Relaxed crystal structures

GeSiO4 (C2221), relaxed in r2SCANh:
{"group": "C222_1", "cell": {"a": 7.053, "b": 7.046, "c": 6.95}, "sites": [["Ge", "4b", 0, 0.1856, 0.25], ["Si", "4a", 0.3149, 0, 0], ["O", "8c", 0.1889, 0.041, 0.1897], ["O", "8c", 0.4475, 0.181, 0.9517]]}

GeSiO4 (P21), relaxed in r2SCAN:
{"group": "P2_1", "cell": {"a": 4.979, "b": 5.005, "c": 6.966, "beta": 90.23}, "sites": [["Si", "2a", 0.0672, 0.316, 0.8786], ["Ge", "2a", 0.4337, 0.6917, 0.3716], ["O", "2a", 0.9863, 0.1183, 0.0518], ["O", "2a", 0.5239, 0.8509, 0.5849], ["O", "2a", 0.0985, 0.7514, 0.3169], ["O", "2a", 0.6166, 0.7853, 0.1712]]}

GeSiO4 (C2), relaxed in r2SCAN:
{"group": "I2", "cell": {"a": 8.712, "b": 4.908, "c": 10.966, "beta": 89.93}, "sites": [["Si", "2a", 0, 0.97, 0], ["Ge", "2b", 0.5, 0.0606, 0], ["Si", "4c", 0.7699, 0.2536, 0.1671], ["Ge", "4c", 0.7318, 0.7274, 0.8351], ["O", "4c", 0.7134, 0.0544, 0.2758], ["O", "4c", 0.933, 0.1571, 0.1099], ["O", "4c", 0.6444, 0.2661, 0.0578], ["O", "4c", 0.7881, 0.8822, 0.6983], ["O", "4c", 0.5537, 0.8475, 0.8802], ["O", "4c", 0.8651, 0.773, 0.9503]]}

GeSiO4 (C2), relaxed in r2SCAN:
{"group": "C2", "cell": {"a": 9.101, "b": 4.807, "c": 8.425, "beta": 119.04}, "sites": [["Si", "4c", 0.7173, 0.969, 0.8769], ["Ge", "4c", 0.8423, 0.2639, 0.6274], ["O", "4c", 0.7052, 0.1784, 0.0206], ["O", "4c", 0.8421, 0.0967, 0.8094], ["O", "4c", 0.5344, 0.9264, 0.7011], ["O", "4c", 0.6872, 0.5209, 0.54]]}

GeSiO4 (C2), relaxed in r2SCAN:
{"group": "C2", "cell": {"a": 8.588, "b": 4.956, "c": 11.069, "beta": 89.68}, "sites": [["Ge", "2a", 0, 0.451, 0], ["Si", "2b", 0, 0.4625, 0.5], ["Ge", "4c", 0.2719, 0.267, 0.1715], ["Si", "4c", 0.2338, 0.7715, 0.338], ["O", "4c", 0.1522, 0.2421, 0.0449], ["O", "4c", 0.4541, 0.1495, 0.1256], ["O", "4c", 0.294, 0.5942, 0.2236], ["O", "4c", 0.1991, 0.0752, 0.2906], ["O", "4c", 0.0758, 0.652, 0.3962], ["O", "4c", 0.368, 0.7747, 0.4401]]}
